Relaxed structures from a DFT study of the aqueous equilibrium [In(C6H4O2)(H2O)4]⁺ ⇌ [In(C6H4O2)(OH)(H2O)3] + H⁺; ligand, in any protonation state: catecholate

They can include metastable forms and fragments. Learned potentials proposed many of the starting structures.

A dissolved species (6 C, 14 H, 1 In and 7 O atoms, charge +1, singlet), relaxed in B3LYP-D4 in a continuum of water:
28
pbc="F F F"
In -0.624 -0.984 -1.389
O 2.353 -0.151 0.702
C 1.454 0.724 1.268
C 1.583 1.097 2.603
C 0.641 1.963 3.174
C -0.418 2.451 2.402
C -0.545 2.071 1.059
C 0.384 1.197 0.473
O 0.308 0.799 -0.812
H 2.42 0.707 3.187
H 0.741 2.255 4.222
H -1.152 3.13 2.842
H -1.368 2.446 0.445
O -2.3 -0.596 0.137
O -1.794 0.308 -2.865
O -1.595 -2.608 -2.178
O 1.117 -1.16 -2.867
O 0.462 -2.216 0.212
H 1.269 -1.755 0.527
H -1.931 -0.089 -3.742
H -1.26 -3.419 -1.767
H 1.961 -0.822 -2.521
H -2.539 -1.385 0.653
H -1.39 1.177 -3.027
H 2.261 -0.075 -0.266
H -2.09 0.091 0.795
H 1.296 -2.07 -3.158
H 0.756 -3.085 -0.109

A dissolved species (6 C, 16 H, 1 In and 8 O atoms, charge +1, singlet), relaxed in B3LYP-D4 in a continuum of water:
31
pbc="F F F"
In 0.452 1.46 0.591
O 1.373 -1.13 -1.891
C 0.264 -1.743 -1.368
C 0.179 -3.136 -1.388
C -0.931 -3.777 -0.823
C -1.953 -3.021 -0.241
C -1.866 -1.624 -0.222
C -0.762 -0.963 -0.784
O -0.658 0.381 -0.799
H 0.989 -3.709 -1.844
H -0.991 -4.868 -0.841
H -2.822 -3.516 0.201
H -2.656 -1.018 0.23
O -1.563 2.222 1.611
O -0.245 3.3 -0.783
O 1.964 1.715 -1.271
O 1.398 2.752 1.862
O 2.209 -0.118 0.766
O -0.146 -0.1 2.298
H -2.342 1.799 1.214
H 2.348 2.559 1.861
H 2.91 1.762 -1.055
H 2.279 -0.665 -0.039
H -0.501 -0.932 1.937
H -1.131 3.162 -1.156
H -0.861 0.26 2.849
H 1.753 2.547 -1.726
H 1.245 -0.161 -1.899
H 2.081 -0.745 1.497
H -1.709 3.176 1.498
H -0.309 4.13 -0.282

A dissolved species (6 C, 12 H, 1 In and 6 O atoms, charge +1, singlet), relaxed in B3LYP-D4 in a continuum of water:
25
pbc="F F F"
In -0.047 0.586 -1.64
O -1.507 -0.377 -0.113
C -0.877 -0.63 1.095
C -1.475 -1.344 2.126
C -0.773 -1.538 3.323
C 0.514 -1.007 3.462
C 1.109 -0.292 2.417
C 0.425 -0.09 1.206
O 0.973 0.583 0.185
H -2.483 -1.744 1.987
H -1.235 -2.098 4.138
H 1.067 -1.152 4.394
H 2.117 0.117 2.519
O 0.778 -1.514 -2.065
O -0.893 2.636 -1.104
O 1.786 1.49 -2.605
O -1.277 0.579 -3.266
H -1.192 -0.265 -3.734
H -0.357 3.128 -0.458
H 1.508 -1.764 -1.472
H 2.399 1.922 -1.985
H -2.246 -0.981 -0.3
H 1.593 2.152 -3.291
H 1.12 -1.64 -2.967
H -1.027 3.241 -1.853

A dissolved species (6 C, 14 H, 1 In and 7 O atoms, charge +1, singlet), relaxed in B3LYP-D4 in a continuum of water:
28
pbc="F F F"
In -1.083 -0.836 -1.113
O 2.517 -0.535 -0.138
C 1.974 0.323 0.791
C 2.586 0.497 2.029
C 2.003 1.349 2.976
C 0.816 2.024 2.672
C 0.201 1.842 1.426
C 0.765 0.983 0.47
O 0.212 0.765 -0.74
H 3.517 -0.035 2.244
H 2.483 1.486 3.948
H 0.362 2.695 3.406
H -0.728 2.363 1.177
O -1.995 -0.653 0.988
O -2.56 0.732 -1.902
O -2.322 -2.394 -1.612
O 0.038 -0.973 -3.109
O 0.337 -2.345 -0.163
H 1.251 -1.993 -0.102
H -2.148 1.601 -2.049
H -3.113 -2.053 -2.055
H -0.507 -1.281 -3.853
H -1.617 0.06 1.535
H -2.996 0.502 -2.74
H 2.121 -0.316 -1.002
H -2.953 -0.492 0.976
H 0.439 -0.137 -3.402
H 0.4 -3.178 -0.659

A dissolved species (6 C, 12 H, 1 In and 6 O atoms, charge +1, singlet), relaxed in B3LYP-D4 in a continuum of water:
25
pbc="F F F"
In -0.295 -0.096 1.371
O 1.209 0.579 0.057
C 0.854 0.31 -1.218
C 1.674 0.665 -2.297
C 1.293 0.38 -3.617
C 0.08 -0.266 -3.869
C -0.754 -0.629 -2.8
C -0.389 -0.353 -1.476
O -1.184 -0.697 -0.44
H 2.62 1.171 -2.087
H 1.949 0.667 -4.443
H -0.226 -0.492 -4.894
H -1.706 -1.135 -2.983
O 0.791 0.569 3.207
O -1.952 -0.846 2.661
O -1.447 1.861 1.557
O 0.596 -2.121 1.881
H 0.706 -2.691 1.1
H 0.213 0.823 3.949
H -0.881 2.62 1.782
H -1.694 -1.526 3.308
H -1.897 2.109 0.73
H 1.477 -2.068 2.292
H 1.388 1.325 3.065
H -2.425 -0.16 3.163

A dissolved species (6 C, 14 H, 1 In and 7 O atoms, charge +1, singlet), relaxed in B3LYP-D4 in a continuum of water:
28
pbc="F F F"
In -0.339 0.326 -1.144
O 1.356 0.073 0.153
C 1.008 -0.334 1.384
C 1.953 -0.6 2.383
C 1.552 -1.027 3.659
C 0.194 -1.192 3.945
C -0.767 -0.929 2.955
C -0.384 -0.499 1.677
O -1.275 -0.233 0.71
H 3.014 -0.468 2.148
H 2.306 -1.23 4.425
H -0.127 -1.525 4.935
H -1.833 -1.053 3.166
O -0.053 2.564 -1.036
O -2.609 0.987 -1.23
O -0.668 -1.822 -1.808
O -0.95 0.697 -3.326
O 1.601 0.236 -2.505
H -0.387 3.06 -1.803
H 0.878 2.826 -0.935
H -2.772 1.906 -1.502
H -2.884 0.934 -0.298
H -0.076 -2.125 -2.518
H -0.55 -2.456 -1.078
H -1.874 0.457 -3.511
H -0.417 0.21 -3.978
H 1.789 1.038 -3.022
H 2.315 0.177 -1.847

A dissolved species (6 C, 12 H, 1 In and 6 O atoms, charge +1, singlet), relaxed in B3LYP-D4 in a continuum of water:
25
pbc="F F F"
In -1.098 0.601 -0.616
O 0.001 -1.198 -0.613
C 1.038 -1.098 0.246
C 1.932 -2.159 0.442
C 3.005 -2.042 1.338
C 3.195 -0.854 2.048
C 2.309 0.219 1.865
C 1.23 0.119 0.976
O 0.37 1.143 0.793
H 1.773 -3.084 -0.12
H 3.69 -2.884 1.475
H 4.029 -0.753 2.747
H 2.445 1.155 2.414
O -2.187 2.546 -0.52
O -2.547 -0.096 -2.163
O -2.632 0.016 0.961
O -0.089 1.618 -2.378
H -0.011 1.049 -3.164
H -2.743 -1.049 -2.135
H -3.452 -0.368 0.604
H -3.064 2.51 -0.101
H 0.818 1.904 -2.172
H -2.287 -0.64 1.591
H -2.315 2.989 -1.377
H -3.41 0.355 -2.14

A dissolved species (6 C, 14 H, 1 In and 7 O atoms, charge +1, singlet), relaxed in B3LYP-D4 in a continuum of water:
28
pbc="F F F"
In -0.314 0.448 -1.129
O 1.26 0.469 0.296
C 0.915 -0.191 1.417
C 1.832 -0.43 2.449
C 1.45 -1.125 3.607
C 0.139 -1.591 3.74
C -0.792 -1.363 2.715
C -0.43 -0.666 1.553
O -1.305 -0.428 0.562
H 2.855 -0.062 2.332
H 2.182 -1.298 4.401
H -0.167 -2.135 4.638
H -1.821 -1.723 2.806
O 0.13 2.678 -1.432
O -2.418 1.583 -0.847
O -0.113 -1.832 -1.676
O -1.354 0.43 -3.112
O 1.457 0.332 -2.661
H 1.075 2.85 -1.583
H -0.332 3.079 -2.188
H -2.662 1.253 0.036
H -2.382 2.55 -0.765
H 0.722 -2.059 -2.117
H -0.151 -2.39 -0.881
H -2.314 0.558 -3.02
H -1.235 -0.387 -3.626
H 1.463 1.053 -3.314
H 2.311 0.398 -2.2

A dissolved species (6 C, 14 H, 1 In and 7 O atoms, charge +1, singlet), relaxed in B3LYP-D4 in a continuum of water:
28
pbc="F F F"
In 0.886 0.911 -0.092
O 0.271 -0.841 -1.096
C -0.824 -1.381 -0.523
C -1.425 -2.539 -1.033
C -2.565 -3.088 -0.426
C -3.115 -2.475 0.703
C -2.525 -1.315 1.227
C -1.385 -0.752 0.636
O -0.804 0.358 1.122
H -0.985 -3.007 -1.918
H -3.018 -3.992 -0.842
H -4.003 -2.895 1.183
H -2.947 -0.827 2.111
O -0.776 2.487 -0.672
O 1.923 2.719 0.692
O 1.827 0.167 1.975
O 3.063 0.229 -0.615
O 1.448 1.857 -2.127
H -0.504 3.402 -0.854
H -1.417 2.537 0.056
H 1.496 3.561 0.457
H 2.011 2.724 1.662
H 2.47 -0.558 1.896
H 1.058 -0.212 2.435
H 3.127 -0.738 -0.694
H 3.735 0.479 0.04
H 0.75 1.776 -2.798
H 2.227 1.412 -2.501

A dissolved species (6 C, 12 H, 1 In and 6 O atoms, charge +1, singlet), relaxed in B3LYP-D4 in a continuum of water:
25
pbc="F F F"
In 0.927 -1.33 0.826
O 0.128 -0.173 -1.025
C -0.766 0.82 -0.649
C -1.233 1.79 -1.528
C -2.152 2.742 -1.07
C -2.587 2.699 0.259
C -2.107 1.721 1.137
C -1.18 0.758 0.702
O -0.692 -0.182 1.518
H -0.876 1.794 -2.561
H -2.524 3.509 -1.752
H -3.307 3.438 0.623
H -2.438 1.691 2.178
O 1.58 -2.371 2.465
O 2.346 0.443 1.029
O -0.418 -2.973 0.021
O 2.431 -2.115 -0.665
H 0.659 0.061 -1.805
H 2.312 -2.953 2.212
H 3.287 0.216 1.117
H 2.294 1.069 0.286
H -0.729 -2.827 -0.889
H -0.026 -3.863 0.029
H 2.031 -2.53 -1.449
H 3.038 -1.436 -1.008

A dissolved species (6 C, 16 H, 1 In and 8 O atoms, charge +1, singlet), relaxed in B3LYP-D4 in a continuum of water:
31
pbc="F F F"
In 0.851 -1.659 0.168
O -0.242 0.908 -2.107
C -0.769 1.793 -1.205
C -1.714 2.738 -1.618
C -2.251 3.662 -0.715
C -1.848 3.64 0.623
C -0.901 2.705 1.05
C -0.353 1.794 0.143
O 0.611 0.894 0.526
H -2.023 2.733 -2.666
H -2.987 4.392 -1.059
H -2.265 4.351 1.34
H -0.564 2.679 2.09
O 0.153 -3.75 0.946
O 2.31 -1.367 1.57
O 2.002 -3.262 -1.105
O -0.909 -1.297 1.767
O -0.6 -1.496 -1.287
O 2.168 -0.49 -1.437
H 0.851 1.034 1.456
H 0.862 -4.381 1.153
H -0.378 -3.675 1.756
H 2.274 -2.091 2.214
H 2.494 -3.92 -0.585
H 2.666 -2.816 -1.657
H -1.469 -0.542 1.523
H -0.55 -1.069 2.64
H -0.456 -0.048 -1.816
H -1.48 -1.646 -0.909
H 2.924 -0.043 -1.022
H 1.593 0.229 -1.775

A dissolved species (6 C, 10 H, 1 In and 5 O atoms, charge +1, singlet), relaxed in B3LYP-D4 in a continuum of water:
22
pbc="F F F"
In -1.366 -0.268 -0.662
O 0.173 1.122 -0.868
C 1.176 0.829 -0.008
C 2.331 1.617 0.063
C 3.36 1.3 0.961
C 3.238 0.186 1.797
C 2.088 -0.613 1.737
C 1.052 -0.31 0.845
O -0.065 -1.069 0.772
H 2.412 2.486 -0.597
H 4.254 1.927 1.003
H 4.036 -0.067 2.5
H 1.98 -1.487 2.386
O -1.72 -2.13 -1.772
O -3.161 -0.134 0.599
O -2.512 0.71 -2.282
H -2.542 1.682 -2.222
H -3.164 -0.732 1.369
H -2.622 -2.258 -2.117
H -3.436 0.416 -2.373
H -4.012 -0.268 0.144
H -1.5 -2.938 -1.275

A dissolved species (6 C, 12 H, 1 In and 6 O atoms, charge +1, singlet), relaxed in B3LYP-D4 in a continuum of water:
25
pbc="F F F"
In -1.107 0.603 -0.631
O 0 -1.191 -0.641
C 1.03 -1.096 0.227
C 1.926 -2.156 0.42
C 2.993 -2.044 1.324
C 3.173 -0.861 2.046
C 2.285 0.21 1.867
C 1.214 0.115 0.969
O 0.353 1.139 0.788
H 1.775 -3.076 -0.151
H 3.679 -2.884 1.458
H 4.002 -0.764 2.753
H 2.414 1.141 2.425
O -2.19 2.549 -0.524
O -2.572 -0.093 -2.163
O -2.66 0.004 0.926
O -0.101 1.622 -2.394
H -0.012 1.052 -3.178
H -2.747 -1.05 -2.148
H -3.201 -0.763 0.669
H -3.089 2.498 -0.157
H 0.801 1.92 -2.184
H -2.256 -0.237 1.778
H -2.268 3.022 -1.371
H -3.442 0.339 -2.109

A dissolved species (6 C, 12 H, 1 In and 6 O atoms, charge +1, singlet), relaxed in B3LYP-D4 in a continuum of water:
25
pbc="F F F"
In -1.098 0.601 -0.612
O -0.002 -1.2 -0.608
C 1.036 -1.102 0.251
C 1.931 -2.163 0.442
C 3.006 -2.047 1.336
C 3.195 -0.861 2.05
C 2.308 0.211 1.871
C 1.228 0.113 0.983
O 0.367 1.137 0.804
H 1.773 -3.086 -0.123
H 3.692 -2.888 1.469
H 4.03 -0.761 2.748
H 2.444 1.145 2.423
O -2.183 2.547 -0.521
O -2.532 -0.101 -2.171
O -2.642 0.024 0.956
O -0.08 1.62 -2.368
H 0.03 1.042 -3.144
H -2.74 -1.051 -2.129
H -3.487 -0.29 0.591
H -3.061 2.515 -0.101
H 0.814 1.934 -2.148
H -2.332 -0.684 1.547
H -2.308 2.988 -1.379
H -3.389 0.36 -2.169

A dissolved species with 12 outer waters (6 C, 36 H, 1 In and 18 O atoms, charge +1, singlet), relaxed in B3LYP-D4 in a continuum of water:
61
pbc="F F F"
In -0.097 0.238 -0.55
O 1.093 -1.546 -0.788
C 2.233 -1.464 -0.062
C 3.102 -2.555 0.061
C 4.28 -2.45 0.813
C 4.596 -1.246 1.45
C 3.735 -0.146 1.336
C 2.555 -0.236 0.587
O 1.716 0.819 0.458
H 2.842 -3.489 -0.444
H 4.948 -3.311 0.896
H 5.514 -1.156 2.037
H 3.97 0.802 1.826
O -1.041 2.18 -0.181
O -1.844 -0.351 -1.728
O -0.85 -0.617 1.349
O 0.647 1.029 -2.549
H 0.885 0.225 -3.086
H -1.728 -1.168 -2.29
H -1.483 -1.376 1.284
H -1.947 2.079 0.244
H 1.496 1.523 -2.349
H -1.176 0.019 2.045
H -1.153 2.684 -1.027
H -2.664 -0.486 -1.178
O -1.404 -2.559 -3.162
H -2.146 -2.988 -3.614
H -1.161 -3.144 -2.401
O -3.917 -0.72 -0.075
H -3.563 -1.545 0.335
H -4.793 -0.941 -0.425
O -0.894 3.315 -2.624
H -1.616 3.502 -3.243
H -0.46 2.491 -2.933
O -0.539 -3.63 -0.82
H 0.162 -2.919 -0.751
H -0.081 -4.478 -0.72
O -1.499 1.249 3.13
H -0.609 1.677 3.045
H -1.592 0.965 4.07
O 1.031 2.179 2.684
H 1.104 3.119 2.46
H 1.319 1.696 1.864
O 1.198 -1.437 -3.513
H 1.305 -1.613 -2.545
H 0.322 -1.828 -3.698
O -2.43 -2.771 0.925
H -2.596 -3.392 1.649
H -1.784 -3.213 0.313
O -3.304 1.761 1.105
H -3.585 0.879 0.774
H -2.814 1.582 1.939
O 2.697 2.413 -1.556
H 2.26 3.296 -1.527
H 2.449 1.97 -0.711
O 1.234 4.782 -1.598
H 1.58 5.448 -2.211
H 0.443 4.406 -2.046
O -1.775 0.455 5.764
H -2.7 0.45 6.056
H -1.472 -0.456 5.907

A dissolved species with 12 outer waters (6 C, 38 H, 1 In and 19 O atoms, charge +1, singlet), relaxed in B3LYP-D4 in a continuum of water:
64
pbc="F F F"
In -1.083 -0.349 -0.146
O 1.693 0.95 2.018
C 0.735 1.876 2.362
C 0.764 2.446 3.634
C -0.231 3.351 4.025
C -1.254 3.683 3.131
C -1.288 3.104 1.857
C -0.303 2.188 1.45
O -0.327 1.617 0.231
H 1.576 2.174 4.313
H -0.2 3.795 5.022
H -2.032 4.391 3.424
H -2.088 3.348 1.154
O -2.799 0.118 1.234
O -2.363 0.464 -1.784
O -1.789 -2.272 -0.63
O 0.735 -0.548 -1.442
O 0.045 -1.219 1.601
H 0.781 -0.612 1.845
H -2.181 0.042 -2.675
H -1.261 -2.92 -0.135
H 1.538 -0.118 -1.023
H -3.146 -0.649 1.783
H -2.136 1.418 -1.915
H 1.956 1.012 1.055
H -2.63 0.85 1.85
H 0.993 -1.479 -1.676
H 0.444 -2.087 1.318
O -3.844 -1.947 2.49
H -4.058 -2.442 1.655
H -3.199 -2.499 2.958
O 2.731 0.809 -0.404
H 2.857 1.507 -1.094
H 3.619 0.434 -0.175
O -1.151 2.885 -1.935
H -1.493 3.783 -1.819
H -0.803 2.585 -1.048
O -1.724 -0.547 -4.167
H -1.469 -1.465 -3.904
H -0.89 -0.045 -4.234
O 1.279 -3.113 -2.04
H 0.451 -3.259 -2.565
H 2.024 -3.353 -2.611
O -4.236 -3.055 0.045
H -3.343 -2.732 -0.275
H -4.889 -2.538 -0.449
O 0.801 -3.585 0.634
H 1.442 -4.168 1.069
H 1.089 -3.512 -0.305
O 2.827 2.54 -2.509
H 2.035 2.166 -2.964
H 2.589 3.457 -2.306
O 5.069 -0.194 0.563
H 4.824 -0.066 1.513
H 5.165 -1.152 0.453
O -1.199 -3.014 -3.086
H -1.742 -3.768 -3.358
H -1.508 -2.758 -2.16
O 0.538 1.293 -3.54
H -0.088 1.935 -3.141
H 0.612 0.593 -2.853
O 4.178 0.396 3.108
H 4.103 -0.355 3.716
H 3.253 0.614 2.854

A dissolved species (6 C, 11 H, 1 In and 6 O atoms, singlet), relaxed in B3LYP-D4 in a continuum of water:
24
pbc="F F F"
In 0.425 1.212 -1.048
O -0.988 -0.257 -0.461
C -0.537 -0.969 0.589
C -1.299 -1.994 1.167
C -0.814 -2.727 2.261
C 0.447 -2.437 2.789
C 1.224 -1.414 2.224
C 0.757 -0.67 1.131
O 1.486 0.315 0.577
H -2.284 -2.211 0.745
H -1.426 -3.522 2.695
H 0.834 -3.002 3.642
H 2.212 -1.177 2.629
O -1.123 1.748 -2.676
O -0.661 2.733 0.359
O 1.605 2.705 -1.836
O 1.262 -0.314 -2.601
H 0.666 -1.068 -2.748
H 2.376 2.837 -1.265
H -2.015 1.418 -2.475
H -1.54 2.423 0.637
H -0.809 3.609 -0.034
H -1.227 2.704 -2.819
H 1.428 0.061 -3.482

A dissolved species (6 C, 9 H, 1 In and 5 O atoms, singlet), relaxed in B3LYP-D4 in a continuum of water:
21
pbc="F F F"
In 1.563 0.894 0.442
O 1.137 -0.828 -0.729
C -0.182 -0.896 -0.995
C -0.733 -1.939 -1.75
C -2.109 -1.986 -2.018
C -2.95 -0.984 -1.529
C -2.416 0.069 -0.771
C -1.045 0.13 -0.494
O -0.513 1.136 0.234
H -0.064 -2.718 -2.129
H -2.517 -2.81 -2.611
H -4.024 -1.013 -1.734
H -3.063 0.861 -0.381
O 3.283 1.679 -0.327
O 2.171 -0.399 2.186
O 1.385 2.549 2.021
H 1.796 -1.296 2.152
H 3.521 2.484 0.158
H 2.177 2.68 2.569
H 1.933 -0.043 3.06
H 0.65 2.428 2.646

A dissolved species (6 C, 13 H, 1 In and 7 O atoms, singlet), relaxed in B3LYP-D4 in a continuum of water:
27
pbc="F F F"
In 0.561 0.416 -1.765
O 1.556 -1.153 1.605
C 0.324 -0.627 1.932
C 0.016 -0.225 3.231
C -1.244 0.313 3.523
C -2.19 0.446 2.502
C -1.877 0.04 1.2
C -0.621 -0.51 0.881
O -0.317 -0.921 -0.358
H 0.773 -0.335 4.013
H -1.478 0.625 4.543
H -3.175 0.867 2.716
H -2.609 0.14 0.394
O 2.546 0.059 -0.626
O 1.525 1.069 -3.488
O 1.065 -1.689 -2.705
O 0.11 2.252 -0.858
O -1.48 0.25 -2.906
H 2.126 -1.19 2.39
H 2.31 -0.367 0.236
H 3.005 0.884 -0.401
H 1.489 2.037 -3.519
H 0.529 -2.387 -2.294
H 0.878 -1.745 -3.657
H -0.449 2.109 -0.08
H -1.382 0.178 -3.87
H -1.99 -0.533 -2.638

A dissolved species (6 C, 11 H, 1 In and 6 O atoms, singlet), relaxed in B3LYP-D4 in a continuum of water:
24
pbc="F F F"
In 1.168 0.591 -1.409
O -0.555 -0.93 -0.763
C -0.964 -0.724 0.541
C -1.859 -1.558 1.2
C -2.234 -1.263 2.518
C -1.705 -0.132 3.148
C -0.801 0.7 2.478
C -0.405 0.423 1.157
O 0.461 1.194 0.496
H -2.257 -2.433 0.678
H -2.937 -1.916 3.041
H -1.994 0.107 4.175
H -0.38 1.581 2.97
O 1.334 -0.684 -3.034
O 2.591 -0.833 -0.204
O 2.455 2.213 -1.623
O -0.664 1.729 -2.327
H 1.954 -0.302 -3.672
H 2.901 -0.443 0.631
H -0.405 2.336 -3.04
H 2.94 2.13 -2.458
H 3.396 -1.077 -0.69
H -1.309 1.124 -2.73
H -0.729 -1.829 -1.084

A dissolved species (6 C, 11 H, 1 In and 6 O atoms, singlet), relaxed in B3LYP-D4 in a continuum of water:
24
pbc="F F F"
In 0.471 0.374 -1.58
O -0.5 1.035 0.186
C -0.526 0.062 1.116
C -1.106 0.263 2.376
C -1.126 -0.763 3.335
C -0.56 -2.005 3.037
C 0.026 -2.223 1.78
C 0.055 -1.212 0.809
O 0.609 -1.404 -0.401
H -1.545 1.24 2.597
H -1.583 -0.582 4.311
H -0.57 -2.81 3.777
H 0.472 -3.192 1.535
O 1.379 -0.016 -3.388
O -1.612 -0.206 -2.457
O 2.445 1.343 -0.775
O -0.007 2.479 -2.404
H 1.764 -0.905 -3.363
H -2.348 0.108 -1.904
H -1.786 0.15 -3.344
H 2.441 1.429 0.193
H 3.238 0.822 -0.984
H 0.777 2.959 -2.72
H -0.408 3.056 -1.732

A dissolved species (6 C, 13 H, 1 In and 7 O atoms, singlet), relaxed in B3LYP-D4 in a continuum of water:
27
pbc="F F F"
In 0.638 0.173 -1.347
O 0.044 0.963 0.517
C -0.471 0.016 1.325
C -0.971 0.329 2.595
C -1.503 -0.667 3.43
C -1.538 -1.993 2.992
C -1.041 -2.324 1.721
C -0.504 -1.345 0.871
O -0.021 -1.638 -0.342
H -0.938 1.372 2.925
H -1.887 -0.398 4.418
H -1.95 -2.777 3.633
H -1.064 -3.36 1.369
O 1.308 -0.212 -3.253
O -1.65 -0.117 -2.17
O 2.411 1.82 -1.123
O 2.701 -0.895 -0.656
O -0.288 2.299 -2.197
H 0.578 -0.077 -3.875
H -2.218 -0.522 -1.495
H -2.036 0.757 -2.345
H 2.105 2.597 -0.626
H 2.68 2.169 -1.989
H 3.276 -0.27 -0.186
H 2.459 -1.572 -0.003
H 0.368 2.777 -2.73
H -0.488 2.896 -1.457

A dissolved species (6 C, 11 H, 1 In and 6 O atoms, singlet), relaxed in B3LYP-D4 in a continuum of water:
24
pbc="F F F"
In 0.422 1.212 -1.051
O -0.991 -0.255 -0.457
C -0.538 -0.965 0.594
C -1.299 -1.987 1.177
C -0.813 -2.717 2.272
C 0.45 -2.427 2.796
C 1.226 -1.406 2.226
C 0.758 -0.666 1.131
O 1.487 0.316 0.571
H -2.286 -2.204 0.757
H -1.425 -3.51 2.71
H 0.838 -2.989 3.65
H 2.216 -1.169 2.628
O -1.128 1.748 -2.677
O -0.667 2.737 0.35
O 1.602 2.712 -1.827
O 1.266 -0.309 -2.607
H 0.718 -1.108 -2.684
H 2.428 2.755 -1.323
H -2.028 1.456 -2.455
H -1.543 2.423 0.631
H -0.822 3.608 -0.053
H -1.2 2.702 -2.849
H 1.332 0.045 -3.51

A dissolved species with 12 outer waters (6 C, 35 H, 1 In and 18 O atoms, singlet), relaxed in B3LYP-D4 in a continuum of water:
60
pbc="F F F"
In -0.039 0.679 0.451
O -1.641 -0.598 1.171
C -1.2 -1.455 2.123
C -2.044 -2.413 2.695
C -1.569 -3.29 3.681
C -0.238 -3.209 4.1
C 0.619 -2.253 3.535
C 0.159 -1.369 2.55
O 0.959 -0.442 1.992
H -3.082 -2.463 2.357
H -2.242 -4.033 4.117
H 0.142 -3.888 4.868
H 1.662 -2.182 3.856
O -1.619 1.58 -0.83
O -0.654 2.27 1.997
O 1.412 2.014 -0.284
O 0.602 -0.92 -1.017
H 1.594 -1.039 -0.971
H 2.311 1.742 -0.005
H -2.02 1.002 -1.532
H -1.628 2.177 2.146
H -0.479 3.159 1.61
H -1.385 2.443 -1.271
H 0.398 -0.659 -1.959
O 3.947 1.041 0.553
H 4.819 1.456 0.484
H 3.797 0.856 1.518
O 3.221 0.367 3.056
H 2.333 0.04 2.724
H 3.018 1.115 3.637
O -2.645 -0.082 -2.672
H -2.81 -0.848 -2.047
H -3.493 0.133 -3.087
O -0.55 -3.443 -1.489
H -0.075 -2.654 -1.15
H -0.4 -3.376 -2.459
O -3.194 1.313 2.281
H -3.842 1.638 1.639
H -2.756 0.54 1.837
O -0.908 3.908 -1.994
H -0.484 4.273 -1.186
H -0.164 3.488 -2.481
O -0.025 -0.148 -3.512
H 0.389 0.746 -3.426
H -0.989 -0.029 -3.357
O -2.845 -1.989 -0.833
H -2.123 -2.609 -1.091
H -2.455 -1.472 -0.081
O 3.24 -1.229 -0.794
H 3.581 -0.414 -0.349
H 3.7 -1.266 -1.647
O 1.143 2.255 -2.897
H 1.974 2.536 -3.308
H 1.339 2.137 -1.914
O 0.362 4.309 0.453
H 0.976 4.993 0.758
H 0.92 3.514 0.191
O -0.002 -2.864 -4.19
H 0.123 -1.899 -4.059
H 0.861 -3.191 -4.485

A dissolved species with 12 outer waters (6 C, 37 H, 1 In and 19 O atoms, singlet), relaxed in B3LYP-D4 in a continuum of water:
63
pbc="F F F"
In 0.455 -0.381 -0.169
O 0.011 0.229 1.827
C -0.668 -0.687 2.537
C -1.27 -0.388 3.766
C -1.979 -1.373 4.474
C -2.096 -2.662 3.95
C -1.509 -2.972 2.713
C -0.795 -2.004 1.997
O -0.236 -2.253 0.802
H -1.174 0.625 4.165
H -2.437 -1.123 5.435
H -2.646 -3.433 4.496
H -1.6 -3.976 2.287
O 0.923 -0.751 -2.186
O -1.905 -0.666 -0.965
O 2.279 1.135 0.177
O 2.503 -1.588 0.044
O -0.423 1.638 -0.849
H 0.201 -0.399 -2.74
H -2.051 -1.637 -1.047
H -2.503 -0.345 -0.241
H 2.035 2.077 0.339
H 2.744 1.143 -0.694
H 2.945 -1.352 0.889
H 2.316 -2.556 0.078
H 0.2 2.29 -1.239
H -1.045 2.121 -0.257
O -3.389 0.339 1.094
H -2.988 -0.069 1.881
H -3.026 1.256 1.087
O -2.165 2.801 0.917
H -1.451 2.95 1.595
H -2.594 3.657 0.77
O 1.289 3.303 -2.283
H 1.921 2.573 -2.476
H 0.6 3.246 -2.989
O 1.695 3.834 0.411
H 2.489 4.37 0.558
H 1.522 3.868 -0.557
O -1.497 0.317 -3.476
H -1.805 0.031 -2.581
H -2 -0.214 -4.111
O 1.496 -4.155 0.002
H 1.273 -4.065 -0.95
H 0.789 -3.618 0.438
O 0.015 2.822 2.477
H 0.066 1.843 2.298
H 0.623 3.223 1.824
O 0.622 -3.376 -2.552
H 0.781 -2.388 -2.474
H 0.914 -3.63 -3.439
O 3.519 -0.221 2.24
H 3.186 0.445 1.596
H 4.479 -0.096 2.262
O -0.7 2.871 -4.136
H -1.048 1.981 -3.887
H -1.457 3.471 -4.051
O 2.871 1.022 -2.481
H 3.62 0.731 -3.021
H 2.19 0.282 -2.493
O -1.78 -3.435 -1.058
H -1.09 -3.537 -1.747
H -1.246 -3.144 -0.275
